Relaxed surfaces of AsSi2Ni9 (Cmmm)

Miller indices refer to the conventional cell with roughly a = 4.9 Å, b = 14.8 Å, c = 3.5 Å. A slab's termination, or an adsorbate's site, needn't be the most stable one. Unless it was free, the lattice is the bulk crystal's, which may come from another functional.

A (201) slab (5 As, 45 Ni and 10 Si atoms), relaxed in r2SCAN:
60
Lattice="8.5466 0 0 4.2733 7.4184 0 0 0 22.0879" pbc="T T F"
As 2.869 0 6.866
Ni 7.131 0 7.02
Ni 5.016 1.273 7.045
Ni 9.238 1.26 7.018
Si 7.135 2.486 7.031
Si 2.861 4.932 7.031
Ni 9.289 6.145 7.045
Ni 4.965 6.158 7.018
Ni 2.883 2.513 7.053
Ni 4.996 3.693 7.055
Ni 9.269 3.726 7.055
Ni 7.157 4.905 7.053
As 0.024 0 8.982
Ni 4.277 0 9.008
Ni 2.171 1.26 9.04
Ni 6.401 1.267 9.015
Si 4.288 2.485 9.014
Ni 8.567 2.503 9.04
Ni 2.154 3.7 9.039
Ni 6.427 3.718 9.039
Ni 4.293 4.916 9.04
Si 8.561 4.934 9.014
Ni 6.444 6.158 9.04
Ni 10.674 6.151 9.015
Ni 1.445 0 11.044
As 5.718 0 11.044
Ni 3.573 1.267 11.018
Si 1.445 2.472 11.044
Ni 5.718 2.52 11.044
Ni 3.581 3.709 11.044
Ni 7.855 3.709 11.044
Si 5.718 4.947 11.044
Ni 9.991 4.898 11.044
Ni 7.846 6.151 11.018
Ni 7.863 1.267 11.07
Ni 3.59 6.151 11.07
Ni 9.265 1.26 13.048
Ni 2.869 2.503 13.048
Ni 5.009 3.718 13.049
Ni 9.282 3.7 13.049
Ni 7.142 4.916 13.048
Ni 4.992 6.158 13.048
As 2.865 0 13.106
Ni 7.159 0 13.08
Ni 5.035 1.267 13.073
Si 7.148 2.485 13.074
Si 2.875 4.934 13.074
Ni 9.309 6.151 13.073
Ni 6.42 1.273 15.043
Ni 8.552 2.513 15.035
Ni 2.167 3.726 15.033
Ni 6.44 3.693 15.033
Ni 4.279 4.905 15.035
Ni 10.693 6.145 15.043
Ni 4.305 0 15.068
Ni 2.198 1.26 15.07
Si 4.301 2.486 15.057
Si 8.574 4.932 15.057
Ni 6.471 6.158 15.07
As 0.02 0 15.222

A (201) slab with H2O added as an adsorbate (5 As, 2 H, 45 Ni, 1 O and 10 Si atoms), relaxed in r2SCAN with the first 36 atoms held:
63
Lattice="8.5466 0 0 4.2733 7.4184 0 0 0 22.0879" pbc="T T F"
As 2.869 0 5.616
Ni 7.131 0 5.77
Ni 5.016 1.273 5.795
Ni 9.238 1.26 5.768
Ni 2.883 2.513 5.803
Si 7.135 2.486 5.781
Ni 4.996 3.693 5.805
Ni 9.269 3.726 5.805
Si 2.861 4.932 5.781
Ni 7.157 4.905 5.803
Ni 9.289 6.145 5.795
Ni 4.965 6.158 5.768
As 0.024 0 7.732
Ni 4.277 0 7.758
Ni 2.171 1.26 7.79
Ni 6.401 1.267 7.765
Si 4.288 2.485 7.764
Ni 8.567 2.503 7.79
Ni 2.154 3.7 7.789
Ni 6.427 3.718 7.789
Ni 4.293 4.916 7.79
Si 8.561 4.934 7.764
Ni 6.444 6.158 7.79
Ni 10.674 6.151 7.765
Ni 1.445 0 9.794
As 5.718 0 9.794
Ni 3.573 1.267 9.768
Ni 7.863 1.267 9.82
Si 1.445 2.472 9.794
Ni 5.718 2.52 9.794
Ni 3.581 3.709 9.794
Ni 7.855 3.709 9.794
Si 5.718 4.947 9.794
Ni 9.991 4.898 9.794
Ni 3.59 6.151 9.82
Ni 7.846 6.151 9.768
Ni 7.121 0.004 11.792
Ni 9.249 1.254 11.798
Ni 2.855 2.518 11.778
Si 7.148 2.48 11.817
Ni 5.011 3.711 11.797
Ni 9.277 3.702 11.801
Si 2.874 4.938 11.816
Ni 7.128 4.906 11.783
Ni 4.97 6.159 11.797
As 7.152 7.415 11.847
Ni 4.982 1.247 11.877
Ni 9.262 6.163 11.882
Ni 2.251 1.263 13.778
Ni 6.478 1.282 13.776
Si 4.328 2.525 13.778
Ni 8.599 2.503 13.798
Ni 2.201 3.731 13.779
Ni 6.485 3.69 13.783
Ni 4.327 4.902 13.794
Si 8.597 4.897 13.792
Ni 10.77 6.14 13.775
Ni 6.502 6.16 13.781
As 0.052 0.005 13.97
Ni 8.671 7.394 13.988
O 4.349 0.012 16.109
H 3.409 0.166 16.28
H 4.795 0.831 16.36

A (201) slab with NH3 added as an adsorbate (5 As, 3 H, 1 N, 45 Ni and 10 Si atoms), relaxed in r2SCAN with the first 36 atoms held:
64
Lattice="8.5466 0 0 4.2733 7.4184 0 0 0 22.0879" pbc="T T F"
As 2.869 0 5.616
Ni 7.131 0 5.77
Ni 5.016 1.273 5.795
Ni 9.238 1.26 5.768
Ni 2.883 2.513 5.803
Si 7.135 2.486 5.781
Ni 4.996 3.693 5.805
Ni 9.269 3.726 5.805
Si 2.861 4.932 5.781
Ni 7.157 4.905 5.803
Ni 9.289 6.145 5.795
Ni 4.965 6.158 5.768
As 0.024 0 7.732
Ni 4.277 0 7.758
Ni 2.171 1.26 7.79
Ni 6.401 1.267 7.765
Si 4.288 2.485 7.764
Ni 8.567 2.503 7.79
Ni 2.154 3.7 7.789
Ni 6.427 3.718 7.789
Ni 4.293 4.916 7.79
Si 8.561 4.934 7.764
Ni 6.444 6.158 7.79
Ni 10.674 6.151 7.765
Ni 1.445 0 9.794
As 5.718 0 9.794
Ni 3.573 1.267 9.768
Ni 7.863 1.267 9.82
Si 1.445 2.472 9.794
Ni 5.718 2.52 9.794
Ni 3.581 3.709 9.794
Ni 7.855 3.709 9.794
Si 5.718 4.947 9.794
Ni 9.991 4.898 9.794
Ni 3.59 6.151 9.82
Ni 7.846 6.151 9.768
As 2.87 0 11.827
Ni 7.107 0 11.784
Ni 9.241 1.257 11.803
Ni 2.851 2.521 11.777
Si 7.144 2.479 11.814
Ni 5.006 3.714 11.799
Ni 9.279 3.705 11.799
Si 2.871 4.939 11.814
Ni 7.124 4.898 11.777
Ni 4.968 6.162 11.803
Ni 4.966 1.246 11.895
Ni 9.24 6.173 11.895
Ni 2.253 1.262 13.768
Ni 6.495 1.282 13.773
Si 4.332 2.534 13.777
Ni 8.608 2.507 13.803
Ni 2.213 3.732 13.783
Ni 6.486 3.686 13.783
Ni 4.334 4.911 13.803
Si 8.605 4.885 13.777
Ni 10.768 6.136 13.773
Ni 6.526 6.157 13.768
As 0.047 0 13.961
Ni 4.414 0 14.053
N 4.323 0 16.048
H 3.362 0 16.373
H 4.788 0.823 16.419
H 9.061 6.596 16.419

A (061) slab (5 As, 45 Ni and 10 Si atoms), relaxed in r2SCAN:
60
Lattice="4.9431 0 0 2.4716 12.8221 0 0 0 22.105" pbc="T T F"
As 4.943 11.446 6.89
Si 4.943 2.883 7.048
Si 2.472 7.129 7.018
Ni 4.943 7.142 7.018
Ni 3.692 9.252 7.014
Ni 6.194 9.252 7.014
Ni 1.204 0.772 7.068
Ni 3.739 0.772 7.068
Ni 2.472 2.898 7.074
Ni 1.249 4.997 7.057
Ni 3.694 4.997 7.057
Ni 2.472 11.45 7.051
Si 4.943 0.048 9.036
Ni 1.239 2.16 9.048
Ni 3.705 2.16 9.048
Si 2.472 4.289 9.011
Ni 4.943 4.288 9.018
Ni 1.257 6.425 9.02
Ni 3.687 6.425 9.02
Ni 2.472 8.592 9.046
As 4.943 8.598 8.987
Ni 3.687 10.751 9.048
Ni 6.199 10.751 9.048
Ni 2.472 0.047 9.054
Si 2.472 1.437 11.047
Ni 4.943 1.443 11.034
Ni 1.26 3.578 11.021
Ni 3.683 3.578 11.021
Ni 2.472 5.741 11.053
As 4.943 5.741 11.053
Ni 3.683 7.903 11.084
Ni 6.203 7.903 11.084
Si 2.472 10.045 11.058
Ni 4.943 10.038 11.071
Ni 3.707 12.152 11.053
Ni 6.179 12.152 11.053
Ni 1.256 0.731 13.057
Ni 3.687 0.731 13.057
Ni 2.472 2.889 13.059
As 4.943 2.883 13.118
Ni 1.257 5.057 13.085
Ni 3.687 5.057 13.085
Si 2.472 7.193 13.094
Ni 4.943 7.194 13.087
Ni 3.705 9.321 13.057
Ni 6.182 9.321 13.057
Ni 2.472 11.434 13.051
Si 4.943 11.434 13.069
Ni 3.694 6.484 15.048
Ni 6.192 6.484 15.048
Ni 2.472 8.583 15.031
Ni 3.739 10.709 15.037
Ni 6.147 10.709 15.037
Ni 2.472 0.031 15.054
Ni 1.251 2.229 15.091
Ni 3.692 2.229 15.091
Ni 4.943 4.34 15.087
Si 2.472 4.352 15.087
Si 4.943 8.599 15.057
As 4.943 0.036 15.215

A (061) slab with H2O added as an adsorbate (10 As, 2 H, 90 Ni, 1 O and 20 Si atoms), relaxed in r2SCAN with the first 72 atoms held:
123
Lattice="9.8862 0 0 2.4716 12.8221 0 0 0 22.105" pbc="T T F"
As 4.943 11.446 5.64
As 9.886 11.446 5.64
Ni 1.204 0.772 5.818
Ni 3.739 0.772 5.818
Ni 6.147 0.772 5.818
Ni 8.682 0.772 5.818
Ni 2.472 2.898 5.824
Si 4.943 2.883 5.798
Ni 7.415 2.898 5.824
Si 9.886 2.883 5.798
Ni 1.249 4.997 5.807
Ni 3.694 4.997 5.807
Ni 6.192 4.997 5.807
Ni 8.637 4.997 5.807
Si 2.472 7.129 5.768
Ni 4.943 7.142 5.768
Si 7.415 7.129 5.768
Ni 9.886 7.142 5.768
Ni 3.692 9.252 5.764
Ni 6.194 9.252 5.764
Ni 8.635 9.252 5.764
Ni 11.138 9.252 5.764
Ni 2.472 11.45 5.801
Ni 7.415 11.45 5.801
As 4.943 8.598 7.737
As 9.886 8.598 7.737
Ni 2.472 0.047 7.804
Si 4.943 0.048 7.786
Ni 7.415 0.047 7.804
Si 9.886 0.048 7.786
Ni 1.239 2.16 7.798
Ni 3.705 2.16 7.798
Ni 6.182 2.16 7.798
Ni 8.648 2.16 7.798
Si 2.472 4.289 7.761
Ni 4.943 4.288 7.768
Si 7.415 4.289 7.761
Ni 9.886 4.288 7.768
Ni 1.257 6.425 7.77
Ni 3.687 6.425 7.77
Ni 6.2 6.425 7.77
Ni 8.63 6.425 7.77
Ni 2.472 8.592 7.796
Ni 7.415 8.592 7.796
Ni 3.687 10.751 7.798
Ni 6.199 10.751 7.798
Ni 8.63 10.751 7.798
Ni 11.142 10.751 7.798
Si 2.472 1.437 9.797
Ni 4.943 1.443 9.784
Si 7.415 1.437 9.797
Ni 9.886 1.443 9.784
Ni 1.26 3.578 9.771
Ni 3.683 3.578 9.771
Ni 6.203 3.578 9.771
Ni 8.626 3.578 9.771
Ni 2.472 5.741 9.803
As 4.943 5.741 9.803
Ni 7.415 5.741 9.803
As 9.886 5.741 9.803
Ni 3.683 7.903 9.834
Ni 6.203 7.903 9.834
Ni 8.626 7.903 9.834
Ni 11.146 7.903 9.834
Si 2.472 10.045 9.808
Ni 4.943 10.038 9.821
Si 7.415 10.045 9.808
Ni 9.886 10.038 9.821
Ni 3.707 12.152 9.803
Ni 6.179 12.152 9.803
Ni 8.65 12.152 9.803
Ni 11.122 12.152 9.803
Ni 1.255 0.719 11.818
Ni 3.688 0.729 11.795
Ni 6.199 0.725 11.798
Ni 8.635 0.718 11.818
Ni 2.445 2.88 11.795
Ni 7.44 2.876 11.795
Ni 1.257 5.069 11.826
Ni 8.631 5.064 11.826
Si 2.469 7.195 11.841
Ni 4.944 7.163 11.809
Si 7.416 7.191 11.839
Ni 9.885 7.202 11.838
Ni 3.708 9.308 11.816
Ni 6.181 9.308 11.812
Ni 8.647 9.327 11.803
Ni 11.124 9.325 11.807
Ni 2.478 11.424 11.79
Si 4.947 11.432 11.817
Ni 7.407 11.432 11.798
Si 9.884 11.438 11.814
As 4.944 2.9 11.864
As 9.887 2.88 11.867
Ni 3.701 5.01 11.888
Ni 6.188 5.008 11.894
Ni 2.497 0.044 13.809
Ni 7.397 0.058 13.812
Ni 1.252 2.229 13.848
Ni 8.638 2.236 13.846
Ni 3.69 2.267 13.799
Ni 6.195 2.266 13.802
Ni 9.889 4.344 13.833
Si 2.432 4.369 13.809
Si 7.453 4.363 13.819
Ni 3.681 6.542 13.784
Ni 6.2 6.541 13.785
Ni 8.64 6.491 13.795
Ni 11.133 6.502 13.799
Ni 2.45 8.616 13.79
Si 4.941 8.609 13.804
Ni 7.441 8.605 13.783
Si 9.887 8.616 13.809
Ni 3.743 10.729 13.782
Ni 6.149 10.707 13.786
Ni 8.685 10.729 13.781
Ni 11.087 10.746 13.779
As 4.942 0.046 13.96
As 9.891 0.045 13.963
Ni 4.951 4.433 14.012
O 4.945 4.431 16.131
H 4.644 3.542 16.362
H 4.237 5.027 16.406

A (061) slab with NH3 added as an adsorbate (10 As, 3 H, 1 N, 90 Ni and 20 Si atoms), relaxed in r2SCAN with the first 72 atoms held:
124
Lattice="9.8862 0 0 2.4716 12.8221 0 0 0 22.105" pbc="T T F"
As 4.943 11.446 5.64
As 9.886 11.446 5.64
Ni 1.204 0.772 5.818
Ni 3.739 0.772 5.818
Ni 6.147 0.772 5.818
Ni 8.682 0.772 5.818
Ni 2.472 2.898 5.824
Si 4.943 2.883 5.798
Ni 7.415 2.898 5.824
Si 9.886 2.883 5.798
Ni 1.249 4.997 5.807
Ni 3.694 4.997 5.807
Ni 6.192 4.997 5.807
Ni 8.637 4.997 5.807
Si 2.472 7.129 5.768
Ni 4.943 7.142 5.768
Si 7.415 7.129 5.768
Ni 9.886 7.142 5.768
Ni 3.692 9.252 5.764
Ni 6.194 9.252 5.764
Ni 8.635 9.252 5.764
Ni 11.138 9.252 5.764
Ni 2.472 11.45 5.801
Ni 7.415 11.45 5.801
As 4.943 8.598 7.737
As 9.886 8.598 7.737
Ni 2.472 0.047 7.804
Si 4.943 0.048 7.786
Ni 7.415 0.047 7.804
Si 9.886 0.048 7.786
Ni 1.239 2.16 7.798
Ni 3.705 2.16 7.798
Ni 6.182 2.16 7.798
Ni 8.648 2.16 7.798
Si 2.472 4.289 7.761
Ni 4.943 4.288 7.768
Si 7.415 4.289 7.761
Ni 9.886 4.288 7.768
Ni 1.257 6.425 7.77
Ni 3.687 6.425 7.77
Ni 6.2 6.425 7.77
Ni 8.63 6.425 7.77
Ni 2.472 8.592 7.796
Ni 7.415 8.592 7.796
Ni 3.687 10.751 7.798
Ni 6.199 10.751 7.798
Ni 8.63 10.751 7.798
Ni 11.142 10.751 7.798
Si 2.472 1.437 9.797
Ni 4.943 1.443 9.784
Si 7.415 1.437 9.797
Ni 9.886 1.443 9.784
Ni 1.26 3.578 9.771
Ni 3.683 3.578 9.771
Ni 6.203 3.578 9.771
Ni 8.626 3.578 9.771
Ni 2.472 5.741 9.803
As 4.943 5.741 9.803
Ni 7.415 5.741 9.803
As 9.886 5.741 9.803
Ni 3.683 7.903 9.834
Ni 6.203 7.903 9.834
Ni 8.626 7.903 9.834
Ni 11.146 7.903 9.834
Si 2.472 10.045 9.808
Ni 4.943 10.038 9.821
Si 7.415 10.045 9.808
Ni 9.886 10.038 9.821
Ni 3.707 12.152 9.803
Ni 6.179 12.152 9.803
Ni 8.65 12.152 9.803
Ni 11.122 12.152 9.803
Ni 1.252 0.716 11.819
Ni 3.684 0.727 11.797
Ni 6.198 0.73 11.798
Ni 8.635 0.707 11.824
Ni 2.439 2.877 11.794
As 4.941 2.889 11.843
Ni 7.455 2.872 11.79
Ni 1.255 5.07 11.823
Ni 8.629 5.069 11.824
Ni 4.948 7.148 11.802
Si 2.469 7.193 11.841
Si 7.416 7.189 11.84
Ni 9.885 7.202 11.839
Ni 3.709 9.297 11.82
Ni 6.18 9.304 11.814
Ni 8.645 9.324 11.804
Ni 11.123 9.325 11.809
Ni 2.483 11.418 11.786
Si 4.946 11.428 11.816
Ni 7.408 11.431 11.798
Si 9.883 11.437 11.814
As 9.888 2.875 11.862
Ni 3.704 4.993 11.906
Ni 6.18 4.982 11.907
Ni 2.494 0.042 13.811
Ni 7.378 0.064 13.816
Ni 1.254 2.23 13.849
Ni 8.64 2.231 13.848
Ni 3.692 2.266 13.788
Ni 6.198 2.292 13.785
Ni 9.89 4.343 13.83
Si 2.425 4.372 13.805
Si 7.466 4.371 13.807
Ni 6.204 6.537 13.783
Ni 8.642 6.494 13.799
Ni 11.136 6.5 13.798
Ni 3.682 6.559 13.782
Ni 2.439 8.623 13.794
Si 4.946 8.606 13.804
Ni 7.439 8.601 13.787
Si 9.887 8.616 13.81
Ni 3.745 10.726 13.781
Ni 6.149 10.706 13.787
Ni 8.687 10.723 13.782
Ni 11.087 10.76 13.777
As 4.938 0.032 13.952
As 9.889 0.046 13.966
Ni 4.925 4.452 14.085
N 4.937 4.375 16.081
H 4.98 3.42 16.421
H 5.74 4.877 16.446
H 4.1 4.807 16.457

A (061) slab with NH3 added as an adsorbate (10 As, 3 H, 1 N, 90 Ni and 20 Si atoms), relaxed in r2SCAN with the first 72 atoms held:
124
Lattice="9.8862 0 0 2.4716 12.8221 0 0 0 22.105" pbc="T T F"
As 4.943 11.446 5.64
As 9.886 11.446 5.64
Ni 1.204 0.772 5.818
Ni 3.739 0.772 5.818
Ni 6.147 0.772 5.818
Ni 8.682 0.772 5.818
Ni 2.472 2.898 5.824
Si 4.943 2.883 5.798
Ni 7.415 2.898 5.824
Si 9.886 2.883 5.798
Ni 1.249 4.997 5.807
Ni 3.694 4.997 5.807
Ni 6.192 4.997 5.807
Ni 8.637 4.997 5.807
Si 2.472 7.129 5.768
Ni 4.943 7.142 5.768
Si 7.415 7.129 5.768
Ni 9.886 7.142 5.768
Ni 3.692 9.252 5.764
Ni 6.194 9.252 5.764
Ni 8.635 9.252 5.764
Ni 11.138 9.252 5.764
Ni 2.472 11.45 5.801
Ni 7.415 11.45 5.801
As 4.943 8.598 7.737
As 9.886 8.598 7.737
Ni 2.472 0.047 7.804
Si 4.943 0.048 7.786
Ni 7.415 0.047 7.804
Si 9.886 0.048 7.786
Ni 1.239 2.16 7.798
Ni 3.705 2.16 7.798
Ni 6.182 2.16 7.798
Ni 8.648 2.16 7.798
Si 2.472 4.289 7.761
Ni 4.943 4.288 7.768
Si 7.415 4.289 7.761
Ni 9.886 4.288 7.768
Ni 1.257 6.425 7.77
Ni 3.687 6.425 7.77
Ni 6.2 6.425 7.77
Ni 8.63 6.425 7.77
Ni 2.472 8.592 7.796
Ni 7.415 8.592 7.796
Ni 3.687 10.751 7.798
Ni 6.199 10.751 7.798
Ni 8.63 10.751 7.798
Ni 11.142 10.751 7.798
Si 2.472 1.437 9.797
Ni 4.943 1.443 9.784
Si 7.415 1.437 9.797
Ni 9.886 1.443 9.784
Ni 1.26 3.578 9.771
Ni 3.683 3.578 9.771
Ni 6.203 3.578 9.771
Ni 8.626 3.578 9.771
Ni 2.472 5.741 9.803
As 4.943 5.741 9.803
Ni 7.415 5.741 9.803
As 9.886 5.741 9.803
Ni 3.683 7.903 9.834
Ni 6.203 7.903 9.834
Ni 8.626 7.903 9.834
Ni 11.146 7.903 9.834
Si 2.472 10.045 9.808
Ni 4.943 10.038 9.821
Si 7.415 10.045 9.808
Ni 9.886 10.038 9.821
Ni 3.707 12.152 9.803
Ni 6.179 12.152 9.803
Ni 8.65 12.152 9.803
Ni 11.122 12.152 9.803
Ni 1.257 0.728 11.81
Ni 3.687 0.729 11.809
Ni 6.201 0.736 11.807
Ni 8.63 0.735 11.807
Ni 2.47 2.889 11.81
Ni 7.417 2.893 11.811
Ni 1.259 5.06 11.838
Ni 3.69 5.053 11.828
Ni 6.195 5.054 11.827
Ni 8.628 5.062 11.838
Si 2.477 7.197 11.836
Ni 4.943 7.209 11.848
Si 7.41 7.198 11.835
Ni 9.887 7.196 11.838
Ni 3.707 9.323 11.804
Ni 6.179 9.324 11.804
Ni 8.65 9.325 11.804
Ni 11.122 9.325 11.804
Ni 2.464 11.437 11.799
Si 4.943 11.428 11.808
Ni 7.423 11.438 11.799
Si 9.886 11.433 11.82
As 4.943 2.885 11.867
As 9.887 2.887 11.867
Ni 2.473 0.026 13.808
Ni 7.414 0.027 13.804
Ni 1.252 2.232 13.841
Ni 3.693 2.234 13.84
Ni 6.194 2.233 13.84
Ni 8.635 2.231 13.84
Ni 4.944 4.346 13.839
Ni 9.886 4.345 13.838
Si 2.475 4.36 13.837
Si 7.412 4.36 13.837
Ni 1.255 6.491 13.801
Ni 3.691 6.49 13.786
Ni 6.196 6.49 13.785
Ni 8.632 6.493 13.801
Ni 2.482 8.58 13.768
Ni 7.403 8.58 13.768
Si 9.886 8.596 13.812
Ni 3.747 10.704 13.773
Ni 6.141 10.704 13.773
Ni 8.682 10.702 13.792
Ni 11.092 10.703 13.793
As 0.004 0.024 13.958
As 4.94 0.023 13.959
Si 4.944 8.589 14.09
N 4.944 8.581 16.164
H 4.945 7.622 16.503
H 4.115 9.053 16.516
H 5.77 9.056 16.519

A (010) slab (4 As, 36 Ni and 8 Si atoms), relaxed in r2SCAN:
48
Lattice="4.9431 0 0 0 6.9721 0 0 0 28.8168" pbc="T T F"
As 0 0 7.11
Ni 2.472 0 7.088
Ni 1.262 1.707 8.298
Ni 3.681 1.707 8.298
Ni 1.262 5.265 8.298
Ni 3.681 5.265 8.298
Si 2.472 3.486 9.337
Ni 0 3.486 9.435
Si 2.472 0 9.488
Ni 0 0 9.594
Ni 1.239 1.779 10.709
Ni 3.704 1.779 10.709
Ni 1.239 5.193 10.709
Ni 3.704 5.193 10.709
Si 0 0 11.935
Ni 2.472 0 11.869
Si 0 3.486 11.878
Ni 2.472 3.486 11.927
Ni 1.211 1.729 13.139
Ni 3.732 1.729 13.139
Ni 1.211 5.243 13.139
Ni 3.732 5.243 13.139
Ni 0 0 14.438
As 2.472 0 14.398
Ni 0 3.486 14.379
As 2.472 3.486 14.419
Ni 1.211 1.757 15.678
Ni 3.732 1.757 15.678
Ni 1.211 5.215 15.678
Ni 3.732 5.215 15.678
Si 0 0 16.939
Ni 2.472 0 16.89
Si 0 3.486 16.882
Ni 2.472 3.486 16.948
Ni 1.239 1.707 18.108
Ni 3.704 1.707 18.108
Ni 1.239 5.265 18.108
Ni 3.704 5.265 18.108
Ni 0 3.486 19.223
Si 2.472 3.486 19.329
Ni 0 0 19.382
Si 2.472 0 19.48
Ni 1.262 1.779 20.519
Ni 3.681 1.779 20.519
Ni 1.262 5.193 20.519
Ni 3.681 5.193 20.519
As 0 3.486 21.707
Ni 2.472 3.486 21.729

A (010) slab with H2O added as an adsorbate (8 As, 2 H, 72 Ni, 1 O and 16 Si atoms), relaxed in r2SCAN with the first 52 atoms held:
99
Lattice="4.9431 6.9721 0 -4.9431 6.9721 0 0 0 28.8168" pbc="T T F"
Ni -2.472 6.972 5.838
Ni 2.472 6.972 5.838
As 0 0 5.86
As 0 6.972 5.86
Ni -3.681 5.265 7.048
Ni -1.262 5.265 7.048
Ni 1.262 5.265 7.048
Ni 3.681 5.265 7.048
Ni -3.681 8.679 7.048
Ni -1.262 8.679 7.048
Ni 1.262 8.679 7.048
Ni 3.681 8.679 7.048
Si -2.472 3.486 8.087
Si 2.472 3.486 8.087
Ni 0 3.486 8.185
Si -2.472 6.972 8.238
Si 2.472 6.972 8.238
Ni 0 10.458 8.185
Ni 0 0 8.344
Ni 0 6.972 8.344
Ni -1.239 1.779 9.459
Ni 1.239 1.779 9.459
Ni -1.239 5.193 9.459
Ni 1.239 5.193 9.459
Ni -1.239 8.751 9.459
Ni 1.239 8.751 9.459
Ni -1.239 12.165 9.459
Ni 1.239 12.165 9.459
Si 0 3.486 10.628
Ni -2.472 6.972 10.619
Ni 2.472 6.972 10.619
Si 0 10.458 10.628
Si 0 0 10.685
Ni -2.472 3.486 10.677
Ni 2.472 3.486 10.677
Si 0 6.972 10.685
Ni -1.211 1.729 11.889
Ni 1.211 1.729 11.889
Ni -1.211 5.243 11.889
Ni 1.211 5.243 11.889
Ni -1.211 8.701 11.889
Ni 1.211 8.701 11.889
Ni -1.211 12.215 11.889
Ni 1.211 12.215 11.889
Ni 0 3.486 13.129
As -2.472 6.972 13.148
As 2.472 6.972 13.148
Ni 0 10.458 13.129
Ni 0 0 13.188
As -2.472 3.486 13.169
As 2.472 3.486 13.169
Ni 0 6.972 13.188
Ni -1.211 1.761 14.431
Ni 1.212 1.765 14.427
Ni -1.211 5.211 14.426
Ni 1.211 5.208 14.431
Ni -1.211 8.737 14.428
Ni 1.212 8.733 14.43
Ni -1.211 12.18 14.432
Ni 1.211 12.183 14.426
Si -0.002 3.487 15.628
Ni -2.471 6.973 15.62
Ni 2.472 6.969 15.625
Si 0.002 10.459 15.628
Ni -2.472 3.487 15.71
Ni 2.471 3.486 15.72
Si 0.003 6.974 15.686
Si 4.94 6.974 15.686
Ni -3.705 5.286 16.855
Ni -1.238 5.285 16.855
Ni 1.24 5.278 16.868
Ni 3.703 5.277 16.868
Ni -3.71 8.665 16.854
Ni -1.234 8.665 16.855
Ni 1.244 8.661 16.864
Ni 3.698 8.662 16.864
Ni -0.023 3.49 17.951
Ni 0.024 10.462 17.951
Si -2.471 3.489 18.069
Si 2.472 3.497 18.088
Si -2.471 7.005 18.214
Ni 0.013 6.967 18.16
Ni 4.929 6.967 18.16
Si 2.472 6.948 18.273
Ni 1.251 1.823 19.245
Ni -1.249 8.797 19.247
Ni -1.267 1.788 19.277
Ni 1.276 5.125 19.294
Ni -3.667 5.215 19.262
Ni -1.276 5.214 19.262
Ni 1.268 8.76 19.276
Ni -1.274 12.097 19.294
As -0.062 3.531 20.45
As 0.063 10.503 20.449
Ni -2.472 3.506 20.481
Ni -2.473 10.405 20.64
H -3.234 8.439 22.067
H -1.699 8.45 22.077
O -2.471 9.023 22.185

A (010) slab with NH3 added as an adsorbate (8 As, 3 H, 1 N, 72 Ni and 16 Si atoms), relaxed in r2SCAN with the first 52 atoms held:
100
Lattice="4.9431 6.9721 0 -4.9431 6.9721 0 0 0 28.8168" pbc="T T F"
Ni -2.472 6.972 5.838
Ni 2.472 6.972 5.838
As 0 0 5.86
As 0 6.972 5.86
Ni -3.681 5.265 7.048
Ni -1.262 5.265 7.048
Ni 1.262 5.265 7.048
Ni 3.681 5.265 7.048
Ni -3.681 8.679 7.048
Ni -1.262 8.679 7.048
Ni 1.262 8.679 7.048
Ni 3.681 8.679 7.048
Si -2.472 3.486 8.087
Si 2.472 3.486 8.087
Ni 0 3.486 8.185
Si -2.472 6.972 8.238
Si 2.472 6.972 8.238
Ni 0 10.458 8.185
Ni 0 0 8.344
Ni 0 6.972 8.344
Ni -1.239 1.779 9.459
Ni 1.239 1.779 9.459
Ni -1.239 5.193 9.459
Ni 1.239 5.193 9.459
Ni -1.239 8.751 9.459
Ni 1.239 8.751 9.459
Ni -1.239 12.165 9.459
Ni 1.239 12.165 9.459
Si 0 3.486 10.628
Ni -2.472 6.972 10.619
Ni 2.472 6.972 10.619
Si 0 10.458 10.628
Si 0 0 10.685
Ni -2.472 3.486 10.677
Ni 2.472 3.486 10.677
Si 0 6.972 10.685
Ni -1.211 1.729 11.889
Ni 1.211 1.729 11.889
Ni -1.211 5.243 11.889
Ni 1.211 5.243 11.889
Ni -1.211 8.701 11.889
Ni 1.211 8.701 11.889
Ni -1.211 12.215 11.889
Ni 1.211 12.215 11.889
Ni 0 3.486 13.129
As -2.472 6.972 13.148
As 2.472 6.972 13.148
Ni 0 10.458 13.129
Ni 0 0 13.188
As -2.472 3.486 13.169
As 2.472 3.486 13.169
Ni 0 6.972 13.188
Ni -1.212 1.761 14.432
Ni 1.211 1.765 14.428
Ni -1.211 5.211 14.426
Ni 1.211 5.208 14.432
Ni -1.211 8.737 14.428
Ni 1.212 8.733 14.432
Ni -1.211 12.18 14.432
Ni 1.211 12.184 14.426
Si -0.002 3.487 15.629
Ni -2.472 6.973 15.621
Ni 2.472 6.968 15.627
Si 0.002 10.459 15.629
Ni -2.472 3.487 15.709
Ni 2.472 3.485 15.72
Si 0.005 6.974 15.685
Si 4.938 6.974 15.685
Ni -3.707 5.286 16.855
Ni -1.236 5.286 16.855
Ni 1.241 5.275 16.869
Ni 3.702 5.275 16.869
Ni -3.711 8.666 16.853
Ni -1.232 8.666 16.853
Ni 1.246 8.662 16.865
Ni 3.697 8.662 16.865
Ni -0.027 3.49 17.953
Ni 0.027 10.462 17.953
Si -2.472 3.491 18.067
Si 2.472 3.497 18.088
Si -2.472 7.011 18.203
Ni 0.019 6.967 18.156
Ni 4.925 6.967 18.156
Si 2.472 6.947 18.282
Ni 1.246 1.822 19.239
Ni -1.246 8.794 19.239
Ni -1.268 1.791 19.28
Ni 1.278 5.117 19.298
Ni -3.665 5.225 19.261
Ni -1.278 5.225 19.261
Ni 1.268 8.763 19.28
Ni -1.278 12.089 19.298
As -0.071 3.548 20.449
As 0.071 10.52 20.449
Ni -2.472 3.516 20.477
Ni -2.472 10.364 20.662
H -2.472 8.011 21.696
N -2.472 8.949 22.094
H -3.296 9.029 22.68
H -1.647 9.029 22.68
